Relaxed structures from a DFT study of gaseous SnCl2(OtBu); name: (tert-butoxo)dichlorotin

They can include metastable forms and fragments. An ion may have rearranged or come apart. Learned potentials proposed many of the starting structures.

The neutral form of SnCl2(OtBu) (4 C, 2 Cl, 9 H, 1 O and 1 Sn atoms, doublet), relaxed in ωB97X-D3(BJ):
17
pbc="F F F"
Sn 1.955 1.59 0.93
Cl 1.804 3.868 1.344
Cl 1.898 0.518 3.01
C -0.991 0.026 -1.626
C -0.242 -0.088 -0.298
C 0.873 -1.133 -0.401
C -1.2 -0.428 0.846
O 0.309 1.22 -0.046
H -1.485 -0.926 -1.878
H -1.757 0.813 -1.56
H -0.295 0.288 -2.437
H 1.403 -1.242 0.56
H 1.594 -0.849 -1.185
H 0.462 -2.122 -0.658
H -0.659 -0.481 1.803
H -1.977 0.346 0.928
H -1.69 -1.399 0.669

The cation of SnCl2(OtBu) (4 C, 2 Cl, 9 H, 1 O and 1 Sn atoms, charge +1, singlet), relaxed in ωB97X-D3(BJ):
17
pbc="F F F"
Sn -1.804 0.209 1.803
Cl -0.583 0.959 3.513
Cl -3.972 -0.071 2.21
C 1.004 -1.018 0.445
C 0.143 -0.1 -0.411
C 0.543 1.364 -0.29
C 0.07 -0.562 -1.862
O -1.269 -0.227 0.06
H 1.018 -0.691 1.501
H 2.048 -0.997 0.097
H 0.646 -2.056 0.388
H -0.141 2.005 -0.867
H 0.555 1.695 0.765
H 1.561 1.516 -0.678
H -0.283 -1.601 -1.923
H -0.609 0.08 -2.441
H 1.073 -0.506 -2.311

The anion of SnCl2(OtBu) (4 C, 2 Cl, 9 H, 1 O and 1 Sn atoms, charge -1, singlet), relaxed in ωB97X-D3(BJ):
17
pbc="F F F"
Sn 2.358 1.498 1.006
Cl 0.81 2.747 2.5
Cl 2.458 -0.548 2.428
C -0.946 0.395 -1.591
C -0.08 -0.013 -0.389
C 0.427 -1.452 -0.581
C -0.911 0.082 0.898
O 1.021 0.868 -0.365
H -1.823 -0.267 -1.704
H -1.299 1.431 -1.461
H -0.347 0.35 -2.516
H 1.062 -1.74 0.269
H 1.03 -1.512 -1.503
H -0.41 -2.168 -0.66
H -0.305 -0.202 1.771
H -1.256 1.116 1.053
H -1.788 -0.587 0.846

The neutral form of SnCl(OtBu) (4 C, 1 Cl, 9 H, 1 O and 1 Sn atoms, singlet), relaxed in ωB97X-D3(BJ):
16
pbc="F F F"
Sn -0.923 1.845 -2.333
Cl -0.246 -0.071 -3.582
C -0.085 0.544 1.695
C -0.05 0.168 0.212
C -0.951 -1.041 -0.055
C 1.387 -0.109 -0.237
O -0.559 1.304 -0.5
H -1.116 0.776 2.004
H 0.538 1.434 1.875
H 0.293 -0.281 2.319
H -0.615 -1.914 0.526
H -0.936 -1.31 -1.122
H -1.988 -0.81 0.238
H 1.418 -0.374 -1.304
H 1.821 -0.943 0.338
H 2.011 0.784 -0.073

The cation of SnCl(OtBu) (4 C, 1 Cl, 9 H, 1 O and 1 Sn atoms, charge +1, doublet), relaxed in ωB97X-D3(BJ):
16
pbc="F F F"
Sn 0.652 -0.658 -2.978
Cl -1.444 -1.603 -2.995
C 0.741 1.384 0.892
C 0.14 0.248 0.053
C 0.82 -1.105 0.246
C -1.417 0.144 0.386
O 0.093 0.619 -1.273
H 0.645 1.137 1.959
H 1.808 1.499 0.65
H 0.223 2.333 0.694
H 1.879 -1.046 -0.058
H 0.302 -1.896 -0.325
H 0.803 -1.409 1.302
H -1.885 -0.64 -0.222
H -1.453 -0.119 1.454
H -1.906 1.111 0.214

The anion of SnCl(OtBu) (4 C, 1 Cl, 9 H, 1 O and 1 Sn atoms, charge -1, doublet), relaxed in ωB97X-D3(BJ):
16
pbc="F F F"
Sn -0.412 1.956 -2.396
Cl -0.436 -0.26 -3.617
C -0.112 0.565 1.693
C -0.105 0.185 0.202
C -0.924 -1.102 -0.005
C 1.344 -0.048 -0.256
O -0.712 1.241 -0.498
H -1.147 0.761 2.019
H 0.473 1.487 1.845
H 0.314 -0.235 2.324
H -0.504 -1.95 0.566
H -0.94 -1.361 -1.074
H -1.962 -0.933 0.323
H 1.367 -0.341 -1.318
H 1.828 -0.844 0.337
H 1.928 0.88 -0.144
